Relaxed surfaces of Ti2CdN (C2/m)

Miller indices refer to the conventional cell with roughly a = 5.2 Å, b = 3.0 Å, c = 14.3 Å, beta = 92.7°. A slab's termination, or an adsorbate's site, needn't be the most stable one. Unless it was free, the lattice is the bulk crystal's, which may come from another functional.

A (001) slab with O added as an adsorbate (Cd8N8OTi16), relaxed in RPBE with the first 16 atoms held:
33
Lattice="6.1336 0 0 3.0127 5.3428 0 0 0 26.5854" pbc="T T F"
Cd 2.67 1.559 6.055
Cd 5.736 1.559 6.055
Cd 4.176 4.231 6.055
Cd 7.243 4.231 6.055
Ti 1.135 0.663 8.538
Ti 4.201 0.663 8.538
Ti 2.641 3.334 8.538
Ti 5.708 3.334 8.538
N 4.188 2.446 9.641
N 7.255 2.446 9.641
N 5.694 5.118 9.641
N 8.761 5.118 9.641
Ti 2.67 1.56 10.8
Ti 5.737 1.56 10.8
Ti 4.177 4.231 10.8
Ti 7.244 4.231 10.8
Ti 0.504 0.295 13.283
Ti 3.584 0.295 13.283
Ti 2.017 2.977 13.283
Ti 5.087 2.972 13.276
N 3.57 2.085 14.425
N 6.631 2.087 14.426
N 5.074 4.751 14.426
N 8.139 4.754 14.487
Ti 2.045 1.194 15.505
Ti 5.112 1.208 15.555
Ti 3.563 3.859 15.555
Ti 6.613 3.863 15.559
Cd 0.486 0.284 18.038
Cd 3.597 0.285 18.041
Cd 2.015 2.993 18.041
Cd 5.082 2.969 17.963
O 2.039 1.191 19.313

A (001) slab with O added as an adsorbate (Cd8N8OTi16), relaxed in RPBE with the first 16 atoms held:
33
Lattice="6.1336 0 0 3.0127 5.3428 0 0 0 26.5854" pbc="T T F"
Cd 2.67 1.559 6.055
Cd 5.736 1.559 6.055
Cd 4.176 4.231 6.055
Cd 7.243 4.231 6.055
Ti 1.135 0.663 8.538
Ti 4.201 0.663 8.538
Ti 2.641 3.334 8.538
Ti 5.708 3.334 8.538
N 4.188 2.446 9.641
N 7.255 2.446 9.641
N 5.694 5.118 9.641
N 8.761 5.118 9.641
Ti 2.67 1.56 10.8
Ti 5.737 1.56 10.8
Ti 4.177 4.231 10.8
Ti 7.244 4.231 10.8
Ti 0.575 0.336 13.268
Ti 3.643 0.316 13.288
Ti 2.064 3.018 13.288
Ti 5.168 3.019 13.288
N 3.631 2.121 14.407
N 8.199 4.789 14.447
N 6.698 2.126 14.45
N 5.142 4.791 14.45
Ti 2.124 1.241 15.51
Ti 5.159 1.242 15.507
Ti 3.616 3.884 15.507
Ti 6.688 3.907 15.693
Cd 0.563 0.329 17.858
Cd 3.63 0.316 18.095
Cd 2.058 3.007 18.095
Cd 5.151 3.009 18.084
O 3.609 2.108 19.379
